Relaxed structures: Fm-3m Th(111) on P63/mmc CuS(0001)

13 cells of Th(111) on 12 of CuS(0001), with [3-41] along [1-100]; the film is strained by +1.6% and +1.6% in the plane and +1.1% along its normal. The learned potential PET-MAD placed the film on the substrate, for up to three pairs of terminations. DFT then relaxed up to 6 Å on each side of the interface, with the rest of the substrate held and the rest of the film rigid, and the same atoms of each slab alone.

The interface (Cu72S72Th52), relaxed in r2SCAN+rVV10:
196
Lattice="0 13.0076 0 -11.2649 -6.5038 0 0 0 38.4" pbc="T T F"
Cu -9.393 -1.089 6.849
Cu -5.638 -1.089 6.849
Cu -7.516 2.163 6.849
Cu -3.761 2.163 6.849
Cu -0.006 2.163 6.849
Cu -9.393 5.415 6.849
Cu -5.638 5.415 6.849
Cu -1.883 5.415 6.849
Cu -7.516 8.667 6.849
Cu -3.761 8.667 6.849
Cu -0.006 8.667 6.849
Cu -1.883 11.919 6.849
S -7.516 -2.173 6.863
S -9.393 1.079 6.863
S -5.638 1.079 6.863
S -1.883 1.079 6.863
S -7.516 4.331 6.863
S -3.761 4.331 6.863
S -0.006 4.331 6.863
S -9.393 7.583 6.863
S -5.638 7.583 6.863
S -1.883 7.582 6.863
S -3.761 10.834 6.863
S -0.006 10.834 6.863
Cu -11.262 -2.171 9.139
Cu -7.507 -2.171 9.139
Cu -9.384 1.081 9.139
Cu -5.629 1.081 9.139
Cu -1.874 1.081 9.139
Cu -11.262 4.333 9.139
Cu -7.507 4.333 9.139
Cu -3.752 4.333 9.139
Cu -9.384 7.585 9.139
Cu -5.629 7.585 9.139
Cu -1.874 7.585 9.139
Cu -3.752 10.837 9.139
S -9.386 -3.256 9.88
S -11.263 -0.004 9.88
S -7.508 -0.004 9.88
S -3.753 -0.004 9.88
S -9.386 3.248 9.88
S -5.631 3.248 9.88
S -1.876 3.248 9.88
S -11.263 6.5 9.88
S -7.508 6.5 9.88
S -3.753 6.5 9.88
S -5.631 9.752 9.88
S -1.876 9.752 9.88
S -9.387 -3.252 11.977
S -5.632 -3.252 11.977
S -7.51 0 11.977
S -3.755 0 11.977
S 0 0 11.977
S -9.387 3.252 11.977
S -5.632 3.252 11.977
S -1.877 3.252 11.977
S -7.51 6.504 11.977
S -3.755 6.504 11.977
S 0 6.504 11.977
S -1.877 9.756 11.977
Cu -7.51 -4.336 12.672
Cu -9.387 -1.084 12.672
Cu -5.632 -1.084 12.672
Cu -1.877 -1.084 12.672
Cu -7.51 2.168 12.672
Cu -3.755 2.168 12.672
Cu 0 2.168 12.672
Cu -9.387 5.42 12.672
Cu -5.632 5.42 12.672
Cu -1.877 5.42 12.672
Cu -3.755 8.672 12.672
Cu 0 8.672 12.672
Cu -9.387 -5.42 14.995
S -7.51 -4.336 14.995
Cu -7.51 -2.168 14.995
Cu -3.755 -2.168 14.995
S -9.387 -1.084 14.995
S -5.632 -1.084 14.995
S -1.877 -1.084 14.995
Cu -9.387 1.084 14.995
Cu -5.632 1.084 14.995
Cu -1.877 1.084 14.995
S -7.51 2.168 14.995
S -3.755 2.168 14.995
S 0 2.168 14.995
Cu -7.51 4.336 14.995
Cu -3.755 4.336 14.995
Cu 0 4.336 14.995
S -9.387 5.42 14.995
S -5.632 5.42 14.995
S -1.877 5.42 14.995
Cu -5.632 7.588 14.995
Cu -1.877 7.588 14.995
S -3.755 8.672 14.995
S 0 8.672 14.995
Cu 0 10.84 14.995
Cu -9.417 -1.093 17.427
Cu -5.614 -1.092 17.432
Cu -7.516 2.198 17.43
Cu -5.623 5.38 17.448
Cu -1.86 5.463 17.45
Cu -11.235 -4.338 17.457
Cu -1.9 -1.042 17.459
Cu -3.714 2.186 17.462
Cu -9.421 5.394 17.458
Cu -7.521 8.628 17.462
Cu -3.809 8.682 17.451
Cu -0.043 8.71 17.459
S -7.514 0.002 17.932
S -9.365 -3.241 18.089
S -5.68 -3.238 18.096
S -11.243 0.036 18.086
S -3.783 0.022 18.103
S -0.006 0.005 18.115
S -9.396 3.227 18.096
S -5.622 3.213 18.087
S -1.83 3.287 18.056
S -7.515 6.446 18.054
S -3.764 6.507 18.065
S -1.937 9.79 18.059
Cu -7.516 -0.005 20.1
Cu -9.32 -3.193 20.318
Cu -5.763 -3.187 20.328
Cu -3.86 0.043 20.337
Cu -0.007 0.004 20.343
Cu -11.165 0.083 20.316
Cu -5.624 3.123 20.316
Cu -9.373 3.154 20.327
Cu -1.734 3.338 20.284
Cu -7.507 6.336 20.281
Cu -3.76 6.508 20.293
Cu -2.029 9.845 20.287
S -3.598 2.248 21.048
S -7.535 8.498 21.04
S -0.147 8.777 21.043
S -5.596 5.308 21.083
S -1.803 5.509 21.082
S -3.881 8.702 21.082
S -11.169 -4.273 21.163
S -9.3 -1.036 21.165
S -5.739 -1.016 21.212
S -1.992 -1.019 21.167
S -7.505 2.053 21.185
S -9.376 5.3 21.156
Th -4.012 -2.217 22.971
Th -11.167 -1.901 22.965
Th -1.715 1.167 23.012
Th -7.34 4.121 22.97
Th -9.426 7.407 23.003
Th -0.137 10.96 22.986
Th -3.565 4.47 23.055
Th -5.624 7.35 23.056
Th -2.094 7.69 23.052
Th -7.565 0 23.238
Th -4.848 1.429 23.339
Th -7.607 -3.068 23.355
Th -10.137 1.629 23.38
Th -10.343 -3.127 26.027
Th -0.006 0.026 26.017
Th -8.852 4.003 26.017
Th -5.29 5.002 26.004
Th -1.745 5.961 25.996
Th -4.322 8.536 25.997
Th -6.779 -1.953 26.06
Th -3.418 -0.862 26.07
Th -9.614 0.337 26.096
Th -6.215 1.604 26.06
Th -2.687 2.555 26.067
Th -7.739 7.539 26.077
Th -0.91 9.439 26.062
Th -9.843 -4.979 28.911
Th -8.976 -1.476 28.911
Th -5.51 -0.476 28.911
Th -2.044 0.525 28.911
Th -8.11 2.026 28.911
Th -4.644 3.026 28.911
Th -1.178 4.027 28.911
Th -10.71 4.527 28.911
Th -7.243 5.528 28.911
Th -3.777 6.528 28.911
Th -0.311 7.529 28.911
Th -6.377 9.03 28.911
Th -2.911 10.03 28.911
Th -8.422 -3.464 31.68
Th -4.956 -2.464 31.68
Th -11.021 -0.963 31.68
Th -7.555 0.038 31.68
Th -4.089 1.038 31.68
Th -0.623 2.039 31.68
Th -10.155 2.539 31.68
Th -6.689 3.54 31.68
Th -3.223 4.54 31.68
Th -9.288 6.041 31.68
Th -5.822 7.042 31.68
Th -2.356 8.042 31.68
Th -1.49 11.544 31.68

The strained slab of Fm-3m Th(111) alone (Th52), relaxed in r2SCAN+rVV10:
52
Lattice="0 13.0076 0 -11.2649 -6.5038 0 0 0 21.6" pbc="T T F"
Th -8.47 -3.566 6.559
Th -5.005 -2.562 6.558
Th -11.074 -1.065 6.558
Th -7.605 -0.064 6.558
Th -4.138 0.937 6.559
Th -0.675 1.938 6.56
Th -10.203 2.441 6.559
Th -6.742 3.436 6.558
Th -3.271 4.439 6.56
Th -9.335 5.939 6.56
Th -5.875 6.938 6.559
Th -2.402 7.939 6.559
Th -1.542 11.438 6.559
Th -10.489 -3.067 9.393
Th -7.024 -2.065 9.394
Th -3.558 -1.066 9.395
Th -9.624 0.436 9.391
Th -6.157 1.437 9.394
Th -2.691 2.436 9.395
Th -8.756 3.938 9.396
Th -5.29 4.939 9.393
Th -1.825 5.939 9.396
Th -7.891 7.441 9.395
Th -4.425 8.44 9.39
Th -0.958 9.441 9.396
Th -0.092 12.942 9.392
Th -9.908 -5.054 12.241
Th -9.041 -1.552 12.241
Th -5.575 -0.552 12.241
Th -2.109 0.449 12.241
Th -8.175 1.95 12.241
Th -4.709 2.95 12.241
Th -1.243 3.951 12.241
Th -10.774 4.451 12.241
Th -7.308 5.452 12.241
Th -3.842 6.452 12.241
Th -0.376 7.453 12.241
Th -6.442 8.954 12.241
Th -2.976 9.954 12.241
Th -8.487 -3.54 15.01
Th -5.021 -2.54 15.01
Th -11.086 -1.039 15.01
Th -7.62 -0.038 15.01
Th -4.154 0.962 15.01
Th -0.688 1.963 15.01
Th -10.22 2.463 15.01
Th -6.754 3.464 15.01
Th -3.288 4.464 15.01
Th -9.353 5.965 15.01
Th -5.887 6.966 15.01
Th -2.421 7.966 15.01
Th -1.554 11.469 15.01

The interface (Cu72S72Th52), relaxed in r2SCAN+rVV10:
196
Lattice="0 13.0076 0 -11.2649 -6.5038 0 0 0 38.4" pbc="T T F"
Cu -7.535 -4.348 7.089
Cu -9.412 -1.096 7.089
Cu -5.657 -1.096 7.089
Cu -1.903 -1.096 7.089
Cu -7.535 2.156 7.089
Cu -3.78 2.156 7.089
Cu -0.025 2.156 7.089
Cu -9.412 5.407 7.089
Cu -5.657 5.408 7.089
Cu -1.903 5.407 7.089
Cu -3.78 8.659 7.089
Cu -0.025 8.659 7.089
S -9.411 -3.265 7.287
S -5.656 -3.265 7.287
S -7.534 -0.013 7.287
S -3.779 -0.014 7.287
S -0.024 -0.013 7.287
S -9.411 3.238 7.287
S -5.656 3.238 7.287
S -1.901 3.238 7.287
S -7.534 6.49 7.287
S -3.779 6.49 7.287
S -0.024 6.49 7.287
S -1.901 9.742 7.287
S -9.411 -3.251 9.474
S -5.655 -3.251 9.474
S -7.533 0.001 9.474
S -3.778 0.001 9.474
S -0.023 0.001 9.474
S -9.411 3.253 9.474
S -5.655 3.253 9.474
S -1.9 3.253 9.474
S -7.533 6.505 9.474
S -3.778 6.505 9.474
S -0.023 6.505 9.474
S -1.9 9.757 9.474
Cu -9.412 -5.419 10.161
Cu -7.534 -2.167 10.161
Cu -3.779 -2.167 10.161
Cu -9.412 1.084 10.161
Cu -5.657 1.084 10.161
Cu -1.902 1.084 10.161
Cu -7.534 4.336 10.161
Cu -3.779 4.336 10.161
Cu -0.024 4.336 10.161
Cu -5.657 7.588 10.161
Cu -1.902 7.588 10.161
Cu -0.024 10.84 10.161
S -9.387 -5.42 12.469
Cu -7.51 -4.336 12.469
S -7.51 -2.168 12.469
S -3.755 -2.168 12.469
Cu -9.387 -1.084 12.469
Cu -5.632 -1.084 12.469
Cu -1.877 -1.084 12.469
S -9.387 1.084 12.469
S -5.632 1.084 12.469
S -1.877 1.084 12.469
Cu -7.51 2.168 12.469
Cu -3.755 2.168 12.469
Cu 0 2.168 12.469
S -7.51 4.336 12.469
S -3.755 4.336 12.469
S 0 4.336 12.469
Cu -9.387 5.42 12.469
Cu -5.632 5.42 12.469
Cu -1.877 5.42 12.469
S -5.632 7.588 12.469
S -1.877 7.588 12.469
Cu -3.755 8.672 12.469
Cu 0 8.672 12.469
S 0 10.84 12.469
Cu -9.387 -5.42 14.792
Cu -7.51 -2.168 14.792
Cu -3.755 -2.168 14.792
Cu -9.387 1.084 14.792
Cu -5.632 1.084 14.792
Cu -1.877 1.084 14.792
Cu -7.51 4.336 14.792
Cu -3.755 4.336 14.792
Cu 0 4.336 14.792
Cu -5.632 7.588 14.792
Cu -1.877 7.588 14.792
Cu 0 10.84 14.792
S -9.387 -3.252 15.487
S -5.632 -3.252 15.487
S -7.51 0 15.487
S -3.755 0 15.487
S 0 0 15.487
S -9.387 3.252 15.487
S -5.632 3.252 15.487
S -1.877 3.252 15.487
S -7.51 6.504 15.487
S -3.755 6.504 15.487
S 0 6.504 15.487
S -1.877 9.756 15.487
S -9.356 -3.248 17.604
S -5.652 -3.223 17.607
S -7.525 -0.033 17.602
S -3.765 -0.013 17.614
S -9.397 3.225 17.589
S -1.871 3.217 17.648
S -5.657 3.259 17.64
S -11.223 6.498 17.591
S -7.5 6.524 17.611
S 0 6.489 17.613
S -1.885 9.785 17.593
S -3.742 6.533 17.652
Cu -11.206 -4.318 18.27
Cu -7.505 -4.323 18.336
Cu -9.394 -1.095 18.33
Cu -5.64 -1.07 18.337
Cu -1.859 -1.055 18.276
Cu -7.508 2.105 18.27
Cu -3.81 2.142 18.297
Cu -9.351 5.403 18.265
Cu -1.864 5.381 18.305
Cu -5.626 5.465 18.316
Cu -3.804 8.723 18.282
Cu -0.016 8.668 18.26
Cu -1.776 1.395 19.728
Cu -3.803 4.278 19.715
Cu -7.342 4.063 19.779
Cu -2.311 7.48 19.798
Cu -0.418 4.001 20.14
Cu -5.755 1.533 20.193
Cu -7.593 -2.23 20.291
Cu -3.823 -1.586 20.33
Cu -9.876 0.774 20.264
Cu -8.948 7.282 20.338
Cu -5.148 7.431 20.252
S -0.41 8.556 20.538
S -10.917 -4.588 20.639
S -1.778 -0.75 20.576
S -7.943 1.931 20.624
S -9.235 5.093 20.552
Cu -0.075 10.779 20.583
S -9.651 -1.407 20.678
S -5.876 -0.813 20.679
S -7.184 8.595 20.675
S -3.736 9.152 20.679
S -3.64 2.201 20.762
S -5.661 5.227 20.75
S -2.095 5.449 20.765
Th -9.12 -3.697 22.812
Th -5.546 -2.85 22.791
Th -8.068 -0.147 22.797
Th -1.382 1.682 22.889
Th -7.255 3.419 22.927
Th -3.822 4.255 22.893
Th -2.847 7.635 22.934
Th -4.686 0.673 22.99
Th -0.303 5.285 23.005
Th -6.515 6.794 22.994
Th -10.698 2.318 23.086
Th -9.97 5.787 23.093
Th -2.096 11.147 23.068
Th -7.593 -2.228 25.813
Th -11.081 -3.274 25.885
Th -4.124 -1.202 25.918
Th -0.639 -0.23 25.941
Th -10.207 0.235 25.909
Th -6.739 1.29 25.886
Th -3.269 2.285 25.908
Th -5.851 4.761 25.915
Th -2.405 5.754 25.919
Th -8.437 7.268 25.923
Th -4.96 8.269 25.884
Th -9.338 3.738 25.95
Th -1.538 9.284 25.951
Th -10.486 -5.24 28.736
Th -9.619 -1.738 28.736
Th -6.153 -0.737 28.736
Th -2.687 0.263 28.736
Th -8.752 1.764 28.736
Th -5.286 2.765 28.736
Th -1.82 3.765 28.736
Th -7.886 5.266 28.736
Th -4.42 6.267 28.736
Th -0.954 7.267 28.736
Th -7.019 8.768 28.736
Th -3.553 9.769 28.736
Th -0.087 10.769 28.736
Th -9.064 -3.726 31.505
Th -5.598 -2.725 31.505
Th -8.198 -0.224 31.505
Th -4.732 0.777 31.505
Th -1.266 1.777 31.505
Th -10.797 2.278 31.505
Th -7.331 3.278 31.505
Th -3.865 4.279 31.505
Th -0.399 5.279 31.505
Th -9.931 5.78 31.505
Th -6.465 6.78 31.505
Th -2.999 7.781 31.505
Th -2.132 11.283 31.505
